Relaxed structures: Fm-3m ThN(100) on P4/nmm LaCuOS(001)

5 cells of ThN(100) on 4 of LaCuOS(001), with [031] along [100]; the film is strained by −2.8% and −2.8% in the plane and +2.3% along its normal. The learned potential PET-MAD placed the film on the substrate, for up to three pairs of terminations. DFT then relaxed up to 6 Å on each side of the interface, with the rest of the substrate held and the rest of the film rigid, and the same atoms of each slab alone.

The interface (24 Cu, 24 La, 25 N, 24 O, 24 S and 25 Th atoms), relaxed in r2SCAN+rVV10:
146
Lattice="7.929 0 0 0 7.929 0 0 0 50.4" pbc="T T F"
Cu 3.958 3.955 6.691
Cu 7.923 3.955 6.691
Cu 3.958 7.919 6.691
Cu 7.923 7.919 6.691
S 0.002 1.972 7.476
S 3.966 1.972 7.476
S 0.002 5.936 7.476
S 3.966 5.936 7.476
La 1.985 0.001 9.228
La 5.949 0.001 9.228
La 1.985 3.966 9.228
La 5.949 3.966 9.228
O 0.003 0 10.467
O 3.967 0 10.467
O 1.984 1.983 10.485
O 5.948 1.983 10.485
O 0.003 3.965 10.467
O 3.967 3.965 10.467
O 1.984 5.948 10.485
O 5.948 5.948 10.485
La 0.002 1.982 11.746
La 3.966 1.982 11.746
La 0.002 5.947 11.746
La 3.966 5.947 11.746
S 1.982 0 13.339
S 5.947 0 13.339
S 1.982 3.965 13.339
S 5.947 3.965 13.339
Cu 0 0 14.687
Cu 3.965 0 14.687
Cu 1.982 1.982 14.687
Cu 5.947 1.982 14.687
Cu 0 3.965 14.687
Cu 3.965 3.965 14.687
Cu 1.982 5.947 14.687
Cu 5.947 5.947 14.687
S 0 1.982 16.034
S 3.965 1.982 16.034
S 0 5.947 16.034
S 3.965 5.947 16.034
La 1.982 0 17.653
La 5.947 0 17.653
La 1.982 3.965 17.653
La 5.947 3.965 17.653
O 0 0 18.919
O 3.965 0 18.919
O 1.982 1.982 18.919
O 5.947 1.982 18.919
O 0 3.965 18.919
O 3.965 3.965 18.919
O 1.982 5.947 18.919
O 5.947 5.947 18.919
La 0 1.982 20.185
La 3.965 1.982 20.185
La 0 5.947 20.185
La 3.965 5.947 20.185
S 1.982 0 21.803
S 5.947 0 21.803
S 1.982 3.965 21.803
S 5.947 3.965 21.803
Cu 0 0 23.151
Cu 3.965 0 23.151
Cu 1.982 1.982 23.151
Cu 5.947 1.982 23.151
Cu 0 3.965 23.151
Cu 3.965 3.965 23.151
Cu 1.982 5.947 23.151
Cu 5.947 5.947 23.151
S 0 1.982 24.498
S 3.965 1.982 24.498
S 0 5.947 24.498
S 3.965 5.947 24.498
La 1.954 0.001 26.114
La 5.947 0.001 26.133
La 1.966 3.968 26.098
La 5.957 3.966 26.114
O 1.975 1.986 27.346
O 7.904 0.015 27.422
O 5.959 1.99 27.396
O 3.968 3.956 27.363
O 7.924 3.975 27.418
O 1.95 5.947 27.353
O 5.934 5.941 27.392
O 3.952 7.922 27.401
La 3.961 1.982 28.616
La 3.912 5.921 28.622
La 0.036 2.016 28.682
La 7.906 5.953 28.686
S 2.541 3.882 30.467
S 1.572 7.922 30.488
S 5.902 1.902 30.824
S 5.738 6.359 30.77
Cu 6.476 4.087 30.947
Cu 7.314 0.104 31.409
Cu 2.26 1.881 31.51
Cu 0.747 4.594 31.603
Th 3.309 4.185 33.347
Th 4.88 0.969 33.4
Th 1.712 7.351 33.415
N 7.258 0.169 33.486
N 2.5 1.816 33.482
Th 7.923 2.577 33.492
Th 6.451 5.743 33.474
N 1.017 4.979 33.589
N 5.577 3.377 33.717
N 4.031 6.539 33.701
N 4.84 0.983 35.997
N 3.27 4.168 35.964
N 1.702 7.338 36.017
Th 7.245 0.198 36.106
Th 2.467 1.791 36.083
N 0.102 2.594 36.066
Th 5.636 3.359 36.15
Th 0.898 4.961 36.106
N 6.446 5.738 36.055
Th 4.07 6.545 36.147
N 7.232 0.201 38.722
Th 4.854 0.993 38.721
N 2.475 1.787 38.722
Th 0.097 2.578 38.721
N 5.647 3.373 38.722
Th 3.269 4.164 38.721
N 0.889 4.959 38.722
Th 6.44 5.75 38.721
N 4.061 6.544 38.722
Th 1.683 7.336 38.721
Th 7.236 0.194 41.279
Th 2.479 1.779 41.279
Th 5.651 3.365 41.279
Th 0.893 4.951 41.279
Th 4.065 6.537 41.279
N 4.859 0.992 41.422
N 0.101 2.578 41.422
N 3.273 4.164 41.422
N 6.445 5.749 41.422
N 1.687 7.335 41.422
N 7.239 0.202 43.763
N 2.482 1.788 43.763
N 5.653 3.373 43.763
N 0.896 4.959 43.763
N 4.067 6.545 43.763
Th 4.861 0.985 43.862
Th 0.104 2.57 43.862
Th 3.275 4.156 43.862
Th 6.447 5.742 43.862
Th 1.69 7.328 43.862

The strained slab of Fm-3m ThN(100) alone (25 N and 25 Th atoms), relaxed in r2SCAN+rVV10:
50
Lattice="7.929 0 0 0 7.929 0 0 0 24" pbc="T T F"
N 7.177 0.202 6.779
Th 4.798 0.996 6.807
N 2.419 1.787 6.779
Th 0.041 2.581 6.807
N 5.591 3.373 6.779
Th 3.212 4.167 6.806
N 0.833 4.959 6.78
Th 6.384 5.753 6.806
N 4.005 6.545 6.779
Th 1.627 7.339 6.806
N 4.798 0.995 9.348
N 0.041 2.581 9.348
N 3.212 4.167 9.348
N 6.384 5.752 9.348
N 1.626 7.338 9.347
Th 7.176 0.202 9.398
Th 2.419 1.788 9.398
Th 5.591 3.374 9.398
Th 0.833 4.96 9.398
Th 4.005 6.545 9.398
N 7.176 0.203 11.999
Th 4.798 0.994 11.998
N 2.419 1.788 11.999
Th 0.041 2.58 11.998
N 5.59 3.374 11.999
Th 3.212 4.166 11.998
N 0.833 4.96 11.999
Th 6.384 5.751 11.998
N 4.004 6.546 11.999
Th 1.627 7.337 11.998
Th 7.18 0.195 14.556
Th 2.423 1.781 14.556
Th 5.594 3.366 14.556
Th 0.837 4.952 14.556
Th 4.008 6.538 14.556
N 4.803 0.993 14.7
N 0.045 2.579 14.7
N 3.217 4.165 14.7
N 6.388 5.751 14.7
N 1.631 7.337 14.7
N 7.183 0.203 17.04
N 2.425 1.789 17.04
N 5.597 3.375 17.04
N 0.839 4.961 17.04
N 4.011 6.546 17.04
Th 4.805 0.986 17.14
Th 0.047 2.572 17.14
Th 3.219 4.158 17.14
Th 6.391 5.744 17.14
Th 1.633 7.329 17.14
